Relaxed structures from a DFT study of the reaction NH3(g) + CH3* → NH2* + CH4(g) (exchange with a surface group; the molecule's H atom bonds to the surface group's C atom, and the rest of the molecule stays on the surface) at a surface Al atom next to N on otherwise clean GaN(10-10)

They can include metastable forms and reference structures, such as a clean host or a free molecule. Learned potentials proposed many of the starting structures, and made any amorphous part.

A slab (AlCGa47H20N48), relaxed in r2SCAN+rVV10 with the first 48 atoms held:
117
Lattice="12.7076 0 0 0 10.3482 0 0 0 25" pbc="T T F"
H 0 4.658 6
H 3.177 4.658 6
H 6.354 4.658 6
H 9.531 4.658 6
H 0 9.832 6
H 3.177 9.832 6
H 6.354 9.832 6
H 9.531 9.832 6
H 0 2.281 6.529
H 3.177 2.281 6.529
H 6.354 2.281 6.529
H 9.531 2.281 6.529
H 0 7.455 6.529
H 3.177 7.455 6.529
H 6.354 7.455 6.529
H 9.531 7.455 6.529
Ga 0 0 7.483
Ga 3.177 0 7.483
Ga 6.354 0 7.483
Ga 9.531 0 7.483
N 0 1.949 7.483
N 3.177 1.949 7.483
N 6.354 1.949 7.483
N 9.531 1.949 7.483
Ga 0 5.174 7.483
Ga 3.177 5.174 7.483
Ga 6.354 5.174 7.483
Ga 9.531 5.174 7.483
N 0 7.123 7.483
N 3.177 7.123 7.483
N 6.354 7.123 7.483
N 9.531 7.123 7.483
Ga 1.589 2.587 8.4
Ga 4.765 2.587 8.4
Ga 7.942 2.587 8.4
Ga 11.119 2.587 8.4
N 1.589 4.536 8.4
N 4.765 4.536 8.4
N 7.942 4.536 8.4
N 11.119 4.536 8.4
Ga 1.589 7.761 8.4
Ga 4.765 7.761 8.4
Ga 7.942 7.761 8.4
Ga 11.119 7.761 8.4
N 1.589 9.71 8.4
N 4.765 9.71 8.4
N 7.942 9.71 8.4
N 11.119 9.71 8.4
N 1.598 1.931 10.225
N 4.765 1.921 10.211
N 7.933 1.931 10.225
N 11.119 1.926 10.224
Ga 1.587 5.128 10.243
Ga 4.765 5.138 10.231
Ga 7.943 5.128 10.243
Ga 11.119 5.131 10.249
N 1.589 7.094 10.221
N 4.765 7.101 10.221
N 7.942 7.094 10.221
N 11.119 7.096 10.222
Ga 1.587 10.315 10.244
Ga 4.765 10.31 10.243
Ga 7.943 10.315 10.244
Ga 11.119 10.308 10.246
Ga 0.006 2.585 11.11
Ga 3.201 2.568 11.142
Ga 6.329 2.568 11.142
Ga 9.525 2.584 11.11
Ga 0 7.761 11.108
Ga 3.174 7.771 11.1
Ga 6.357 7.771 11.1
Ga 9.531 7.761 11.108
N 0.003 4.522 11.168
N 3.189 4.515 11.155
N 6.342 4.515 11.155
N 9.528 4.522 11.168
N 0 9.696 11.161
N 3.175 9.702 11.159
N 6.356 9.702 11.159
N 9.53 9.696 11.162
N 0.006 1.907 13.003
N 3.229 1.939 13.007
N 6.302 1.94 13.007
N 9.525 1.907 13.002
Ga 3.145 5.119 13.019
Ga 6.386 5.119 13.019
N 0.003 7.076 13
N 3.177 7.064 12.992
N 6.354 7.064 12.992
N 9.528 7.076 13
Ga 0.003 5.127 13.096
Ga 9.528 5.127 13.095
Ga 0 10.308 13.086
Ga 3.176 10.337 13.08
Ga 6.355 10.338 13.08
Ga 9.53 10.308 13.086
Ga 1.616 2.706 13.632
Ga 7.914 2.707 13.632
Ga 11.119 2.721 13.638
Ga 1.593 7.904 13.63
Ga 4.765 7.909 13.595
Ga 7.938 7.904 13.63
Ga 11.119 7.898 13.635
N 4.765 4.453 13.842
N 1.599 4.506 13.893
N 7.931 4.506 13.893
N 11.119 4.513 13.896
N 1.594 9.694 13.882
N 4.765 9.684 13.854
N 7.937 9.694 13.882
N 11.119 9.689 13.888
Al 4.765 2.53 13.987
H 4.765 4.765 14.814
C 4.767 2.099 15.894
H 4.767 1.023 16.076
H 3.893 2.518 16.408
H 5.644 2.516 16.404

A slab (AlCGa47H23N49), relaxed in r2SCAN+rVV10 with the first 48 atoms held:
121
Lattice="12.7076 0 0 0 10.3482 0 0 0 25" pbc="T T F"
H 0 4.658 6
H 3.177 4.658 6
H 6.354 4.658 6
H 9.531 4.658 6
H 0 9.832 6
H 3.177 9.832 6
H 6.354 9.832 6
H 9.531 9.832 6
H 0 2.281 6.529
H 3.177 2.281 6.529
H 6.354 2.281 6.529
H 9.531 2.281 6.529
H 0 7.455 6.529
H 3.177 7.455 6.529
H 6.354 7.455 6.529
H 9.531 7.455 6.529
Ga 0 0 7.483
Ga 3.177 0 7.483
Ga 6.354 0 7.483
Ga 9.531 0 7.483
N 0 1.949 7.483
N 3.177 1.949 7.483
N 6.354 1.949 7.483
N 9.531 1.949 7.483
Ga 0 5.174 7.483
Ga 3.177 5.174 7.483
Ga 6.354 5.174 7.483
Ga 9.531 5.174 7.483
N 0 7.123 7.483
N 3.177 7.123 7.483
N 6.354 7.123 7.483
N 9.531 7.123 7.483
Ga 1.589 2.587 8.4
Ga 4.765 2.587 8.4
Ga 7.942 2.587 8.4
Ga 11.119 2.587 8.4
N 1.589 4.536 8.4
N 4.765 4.536 8.4
N 7.942 4.536 8.4
N 11.119 4.536 8.4
Ga 1.589 7.761 8.4
Ga 4.765 7.761 8.4
Ga 7.942 7.761 8.4
Ga 11.119 7.761 8.4
N 1.589 9.71 8.4
N 4.765 9.71 8.4
N 7.942 9.71 8.4
N 11.119 9.71 8.4
N 1.599 1.93 10.224
N 4.774 1.925 10.214
N 7.931 1.931 10.223
N 11.112 1.929 10.224
Ga 1.586 5.128 10.242
Ga 4.769 5.135 10.233
Ga 7.943 5.124 10.243
N 1.589 7.095 10.221
N 4.765 7.1 10.22
N 7.941 7.093 10.219
N 11.12 7.095 10.22
Ga 1.588 10.316 10.244
Ga 4.767 10.317 10.241
Ga 7.943 10.321 10.238
Ga 11.119 10.315 10.243
Ga 11.115 5.127 10.251
Ga 0.003 2.584 11.102
Ga 3.206 2.567 11.135
Ga 9.509 2.586 11.131
Ga 3.175 7.771 11.097
Ga 6.357 7.765 11.096
Ga 9.53 7.754 11.103
Ga 12.706 7.761 11.105
Ga 6.345 2.569 11.17
N 0.003 4.522 11.169
N 3.188 4.516 11.154
N 6.344 4.518 11.156
N 9.526 4.525 11.17
N 3.177 9.703 11.162
N 6.359 9.698 11.159
N 9.527 9.691 11.158
N 12.706 9.697 11.164
N 0.01 1.907 12.995
N 3.225 1.94 13.003
N 6.31 1.949 13.014
N 9.517 1.914 12.994
Ga 3.146 5.123 13.014
Ga 6.41 5.105 13.023
N 0.001 7.079 12.999
N 3.178 7.069 12.992
N 6.355 7.065 12.991
N 9.526 7.077 12.998
Ga 6.349 0.003 13.054
Ga 9.504 5.114 13.101
Ga 12.705 5.128 13.095
Ga -0.001 10.311 13.087
Ga 3.176 10.338 13.081
Ga 9.537 10.32 13.055
Ga 1.614 2.714 13.619
Ga 11.114 2.721 13.608
Ga 1.592 7.906 13.624
Ga 4.769 7.914 13.589
Ga 7.938 7.901 13.623
Ga 11.115 7.902 13.628
Ga 7.919 2.657 13.85
N 4.766 4.455 13.836
N 1.599 4.513 13.893
N 7.929 4.511 13.925
N 11.114 4.511 13.895
N 1.593 9.696 13.888
N 4.771 9.691 13.866
N 7.938 9.699 13.901
N 11.112 9.694 13.896
Al 4.767 2.535 13.958
H 4.764 4.772 14.807
H 7.981 0.639 15.299
N 7.949 1.636 15.612
C 4.702 2.107 15.886
H 4.987 1.073 16.105
H 7.098 1.78 16.149
H 8.746 1.836 16.208
H 3.675 2.212 16.258
H 5.3 2.783 16.511

A slab (AlCGa47H23N49), relaxed in r2SCAN+rVV10 with the first 48 atoms held:
121
Lattice="12.7076 0 0 0 10.3482 0 0 0 25" pbc="T T F"
H 0 4.658 6
H 3.177 4.658 6
H 6.354 4.658 6
H 9.531 4.658 6
H 0 9.832 6
H 3.177 9.832 6
H 6.354 9.832 6
H 9.531 9.832 6
H 0 2.281 6.529
H 3.177 2.281 6.529
H 6.354 2.281 6.529
H 9.531 2.281 6.529
H 0 7.455 6.529
H 3.177 7.455 6.529
H 6.354 7.455 6.529
H 9.531 7.455 6.529
Ga 0 0 7.483
Ga 3.177 0 7.483
Ga 6.354 0 7.483
Ga 9.531 0 7.483
N 0 1.949 7.483
N 3.177 1.949 7.483
N 6.354 1.949 7.483
N 9.531 1.949 7.483
Ga 0 5.174 7.483
Ga 3.177 5.174 7.483
Ga 6.354 5.174 7.483
Ga 9.531 5.174 7.483
N 0 7.123 7.483
N 3.177 7.123 7.483
N 6.354 7.123 7.483
N 9.531 7.123 7.483
Ga 1.589 2.587 8.4
Ga 4.765 2.587 8.4
Ga 7.942 2.587 8.4
Ga 11.119 2.587 8.4
N 1.589 4.536 8.4
N 4.765 4.536 8.4
N 7.942 4.536 8.4
N 11.119 4.536 8.4
Ga 1.589 7.761 8.4
Ga 4.765 7.761 8.4
Ga 7.942 7.761 8.4
Ga 11.119 7.761 8.4
N 1.589 9.71 8.4
N 4.765 9.71 8.4
N 7.942 9.71 8.4
N 11.119 9.71 8.4
N 1.598 1.931 10.225
N 4.765 1.92 10.21
N 7.933 1.929 10.222
N 11.12 1.925 10.223
Ga 1.586 5.129 10.243
Ga 4.767 5.144 10.23
Ga 7.942 5.134 10.238
Ga 11.118 5.137 10.247
N 1.59 7.094 10.219
N 4.774 7.104 10.223
N 7.941 7.094 10.219
N 11.112 7.1 10.222
Ga 1.588 10.315 10.243
Ga 4.769 10.306 10.244
Ga 7.943 10.312 10.244
Ga 11.116 10.305 10.247
Ga 0.005 2.584 11.107
Ga 3.203 2.568 11.139
Ga 6.33 2.563 11.138
Ga 9.524 2.577 11.105
Ga 3.178 7.769 11.094
Ga 6.372 7.77 11.126
Ga 9.516 7.763 11.129
Ga 12.706 7.76 11.1
N 0 4.523 11.171
N 3.19 4.516 11.154
N 6.346 4.512 11.155
N 9.524 4.517 11.165
N 0.001 9.697 11.162
N 3.175 9.701 11.159
N 6.358 9.703 11.161
N 9.529 9.7 11.162
N 0.004 1.91 13.002
N 3.229 1.94 13.005
N 6.307 1.941 13.003
N 9.523 1.91 13.001
Ga 3.143 5.121 13.016
Ga 6.377 5.132 13.003
N 0.008 7.077 12.993
N 3.176 7.065 12.989
N 6.362 7.072 12.996
N 9.52 7.084 12.993
Ga 0.001 5.13 13.097
Ga 9.536 5.14 13.064
Ga 3.179 10.337 13.079
Ga 6.38 10.325 13.083
Ga 9.506 10.296 13.089
Ga 12.704 10.309 13.085
Ga 1.616 2.708 13.625
Ga 7.915 2.705 13.628
Ga 11.116 2.726 13.63
Ga 1.594 7.91 13.62
Ga 4.771 7.914 13.575
Ga 11.116 7.899 13.604
N 4.765 4.445 13.842
Ga 7.942 7.857 13.841
N 1.599 4.508 13.897
N 7.931 4.517 13.917
N 11.112 4.52 13.906
N 1.593 9.699 13.886
N 4.77 9.69 13.856
N 7.937 9.697 13.913
N 11.114 9.688 13.886
Al 4.77 2.518 13.979
H 4.754 4.763 14.811
H 7.951 5.823 15.291
N 7.979 6.822 15.609
C 4.792 2.029 15.882
H 5.603 1.326 16.1
H 8.829 6.975 16.143
H 3.872 1.511 16.178
H 7.196 7.018 16.224
H 4.909 2.882 16.56

A slab (AlCGa47H23N49), relaxed in r2SCAN+rVV10 with the first 48 atoms held:
121
Lattice="12.7076 0 0 0 10.3482 0 0 0 25" pbc="T T F"
H 0 4.658 6
H 3.177 4.658 6
H 6.354 4.658 6
H 9.531 4.658 6
H 0 9.832 6
H 3.177 9.832 6
H 6.354 9.832 6
H 9.531 9.832 6
H 0 2.281 6.529
H 3.177 2.281 6.529
H 6.354 2.281 6.529
H 9.531 2.281 6.529
H 0 7.455 6.529
H 3.177 7.455 6.529
H 6.354 7.455 6.529
H 9.531 7.455 6.529
Ga 0 0 7.483
Ga 3.177 0 7.483
Ga 6.354 0 7.483
Ga 9.531 0 7.483
N 0 1.949 7.483
N 3.177 1.949 7.483
N 6.354 1.949 7.483
N 9.531 1.949 7.483
Ga 0 5.174 7.483
Ga 3.177 5.174 7.483
Ga 6.354 5.174 7.483
Ga 9.531 5.174 7.483
N 0 7.123 7.483
N 3.177 7.123 7.483
N 6.354 7.123 7.483
N 9.531 7.123 7.483
Ga 1.589 2.587 8.4
Ga 4.765 2.587 8.4
Ga 7.942 2.587 8.4
Ga 11.119 2.587 8.4
N 1.589 4.536 8.4
N 4.765 4.536 8.4
N 7.942 4.536 8.4
N 11.119 4.536 8.4
Ga 1.589 7.761 8.4
Ga 4.765 7.761 8.4
Ga 7.942 7.761 8.4
Ga 11.119 7.761 8.4
N 1.589 9.71 8.4
N 4.765 9.71 8.4
N 7.942 9.71 8.4
N 11.119 9.71 8.4
N 1.598 1.93 10.225
N 4.766 1.921 10.211
N 7.934 1.929 10.224
N 11.119 1.927 10.224
Ga 1.588 5.134 10.241
Ga 4.765 5.141 10.23
Ga 7.943 5.134 10.241
N 1.594 7.097 10.222
N 4.765 7.099 10.219
N 7.936 7.098 10.222
N 11.119 7.096 10.219
Ga 1.59 10.313 10.244
Ga 4.765 10.308 10.242
Ga 7.941 10.313 10.244
Ga 11.119 10.309 10.246
Ga 11.119 5.131 10.25
Ga 0.007 2.585 11.107
Ga 3.202 2.566 11.14
Ga 6.331 2.567 11.138
Ga 9.524 2.585 11.107
Ga 0.002 7.761 11.1
Ga 3.187 7.769 11.118
Ga 6.343 7.769 11.119
Ga 9.528 7.761 11.1
N 0.004 4.523 11.172
N 3.187 4.514 11.153
N 6.343 4.514 11.153
N 9.527 4.523 11.172
N 0.001 9.697 11.164
N 3.175 9.701 11.158
N 6.355 9.701 11.157
N 9.53 9.697 11.164
N 0.008 1.911 13.003
N 3.228 1.938 13.006
N 6.306 1.938 13.002
N 9.524 1.911 13.003
Ga 3.14 5.131 13.007
Ga 6.389 5.131 13.008
N 3.182 7.071 12.99
N 6.347 7.071 12.992
N 9.531 7.078 12.994
N 12.706 7.077 12.994
Ga 0.003 5.13 13.097
Ga 9.527 5.13 13.097
Ga 0.004 10.31 13.087
Ga 3.197 10.325 13.076
Ga 6.334 10.325 13.075
Ga 9.526 10.31 13.087
Ga 1.62 2.712 13.625
Ga 7.912 2.711 13.625
Ga 11.12 2.725 13.632
Ga 1.594 7.907 13.602
Ga 7.936 7.907 13.603
Ga 11.119 7.905 13.624
N 4.764 4.448 13.827
Ga 4.764 7.86 13.767
N 1.603 4.513 13.906
N 7.927 4.513 13.906
N 11.119 4.516 13.904
N 1.599 9.694 13.885
N 4.765 9.689 13.875
N 7.931 9.694 13.885
N 11.119 9.695 13.893
Al 4.769 2.523 13.967
H 4.766 4.733 14.805
N 4.746 7.293 15.788
C 4.798 2.113 15.89
H 5.184 1.107 16.072
H 3.937 6.751 16.081
H 5.58 6.81 16.11
H 4.707 8.201 16.247
H 3.799 2.152 16.341
H 5.424 2.813 16.459

A slab (AlGa47H19N49), relaxed in r2SCAN+rVV10 with the first 48 atoms held:
116
Lattice="12.7076 0 0 0 10.3482 0 0 0 25" pbc="T T F"
H 0 4.658 6
H 3.177 4.658 6
H 6.354 4.658 6
H 9.531 4.658 6
H 0 9.832 6
H 3.177 9.832 6
H 6.354 9.832 6
H 9.531 9.832 6
H 0 2.281 6.529
H 3.177 2.281 6.529
H 6.354 2.281 6.529
H 9.531 2.281 6.529
H 0 7.455 6.529
H 3.177 7.455 6.529
H 6.354 7.455 6.529
H 9.531 7.455 6.529
Ga 0 0 7.483
Ga 3.177 0 7.483
Ga 6.354 0 7.483
Ga 9.531 0 7.483
N 0 1.949 7.483
N 3.177 1.949 7.483
N 6.354 1.949 7.483
N 9.531 1.949 7.483
Ga 0 5.174 7.483
Ga 3.177 5.174 7.483
Ga 6.354 5.174 7.483
Ga 9.531 5.174 7.483
N 0 7.123 7.483
N 3.177 7.123 7.483
N 6.354 7.123 7.483
N 9.531 7.123 7.483
Ga 1.589 2.587 8.4
Ga 4.765 2.587 8.4
Ga 7.942 2.587 8.4
Ga 11.119 2.587 8.4
N 1.589 4.536 8.4
N 4.765 4.536 8.4
N 7.942 4.536 8.4
N 11.119 4.536 8.4
Ga 1.589 7.761 8.4
Ga 4.765 7.761 8.4
Ga 7.942 7.761 8.4
Ga 11.119 7.761 8.4
N 1.589 9.71 8.4
N 4.765 9.71 8.4
N 7.942 9.71 8.4
N 11.119 9.71 8.4
N 1.603 1.935 10.247
N 4.751 1.921 10.193
N 7.956 1.922 10.196
N 11.104 1.934 10.247
Ga 1.587 5.125 10.248
Ga 4.762 5.14 10.228
Ga 7.954 5.131 10.24
N 1.592 7.095 10.225
N 4.755 7.099 10.217
N 7.949 7.092 10.218
N 11.118 7.094 10.223
Ga 4.764 10.314 10.235
Ga 7.952 10.313 10.238
Ga 11.113 5.123 10.256
Ga 1.587 10.317 10.25
Ga 11.114 10.316 10.252
Ga 6.354 2.579 11.059
Ga 12.705 2.585 11.125
N 6.343 4.527 11.134
Ga 3.175 7.774 11.105
Ga 6.356 7.752 11.085
Ga 9.532 7.763 11.115
Ga 12.704 7.759 11.108
N 6.356 9.674 11.124
Ga 3.216 2.567 11.163
Ga 9.493 2.578 11.174
N 0.004 4.523 11.174
N 3.193 4.514 11.17
N 9.524 4.516 11.177
N 0 9.696 11.167
N 3.179 9.709 11.173
N 9.528 9.701 11.176
N 6.322 1.905 12.807
N 0.003 1.913 13.023
Ga 3.153 5.121 13.032
Ga 6.412 5.121 12.999
N 0.002 7.077 13.003
N 3.19 7.072 13.007
N 6.343 7.069 12.984
N 9.523 7.066 13.003
Ga 6.368 10.329 12.999
N 3.278 1.949 13.098
N 9.45 1.924 13.091
Ga 9.5 5.101 13.11
Ga 12.701 5.124 13.101
Ga 3.186 10.341 13.097
Ga 9.517 10.329 13.112
Ga 12.703 10.311 13.093
Ga 1.59 7.907 13.628
Ga 4.775 7.938 13.602
Ga 7.936 7.9 13.624
Ga 11.11 7.896 13.631
Ga 1.621 2.71 13.652
Ga 11.084 2.712 13.662
Al 4.937 2.536 13.87
Ga 7.757 2.658 13.876
N 4.778 4.431 13.855
N 1.602 4.513 13.901
N 7.912 4.51 13.913
N 11.113 4.51 13.899
N 1.597 9.697 13.89
N 4.791 9.721 13.882
N 7.916 9.691 13.886
N 11.114 9.687 13.895
H 4.814 4.772 14.815
N 6.166 2.26 15.358
H 6.225 1.291 15.669
H 6.171 2.833 16.196
